Relaxed point defects in ScIn (Pm-3m)

Each is one defect in a periodic cell, named by the atoms that it adds and removes. Nearby atoms may have rearranged, and its site needn't be the most stable one. Unless it was free, the lattice is the bulk crystal's, which may come from another functional.

One Sc vacancy (In27Sc26, net moment 1.3 μB), relaxed in r2SCAN:
53
Lattice="10.6374 0 0 0 10.6374 0 0 0 10.6374" pbc="T T T"
Sc 3.609 0 0
Sc 7.028 0 0
Sc 3.493 3.493 0
Sc 7.144 3.493 0
Sc 0 3.609 0
Sc 0 7.028 0
Sc 3.493 7.144 0
Sc 7.144 7.144 0
In 1.647 1.647 1.647
In 8.991 1.647 1.647
In 1.647 8.991 1.647
In 8.991 8.991 1.647
In 5.319 5.319 1.728
In 5.319 1.788 1.788
In 1.788 5.319 1.788
In 8.85 5.319 1.788
In 5.319 8.85 1.788
Sc 3.493 0 3.493
Sc 7.144 0 3.493
Sc 0 3.493 3.493
Sc 3.529 3.529 3.529
Sc 7.109 3.529 3.529
Sc 0 7.144 3.493
Sc 3.529 7.109 3.529
Sc 7.109 7.109 3.529
Sc 0 0 3.609
In 5.319 1.728 5.319
In 1.788 1.788 5.319
In 8.85 1.788 5.319
In 1.728 5.319 5.319
In 5.319 5.319 5.319
In 8.909 5.319 5.319
In 1.788 8.85 5.319
In 8.85 8.85 5.319
In 5.319 8.909 5.319
Sc 0 0 7.028
Sc 3.493 0 7.144
Sc 7.144 0 7.144
Sc 0 3.493 7.144
Sc 3.529 3.529 7.109
Sc 7.109 3.529 7.109
Sc 0 7.144 7.144
Sc 3.529 7.109 7.109
Sc 7.109 7.109 7.109
In 5.319 1.788 8.85
In 1.788 5.319 8.85
In 8.85 5.319 8.85
In 5.319 8.85 8.85
In 5.319 5.319 8.909
In 1.647 1.647 8.991
In 8.991 1.647 8.991
In 1.647 8.991 8.991
In 8.991 8.991 8.991
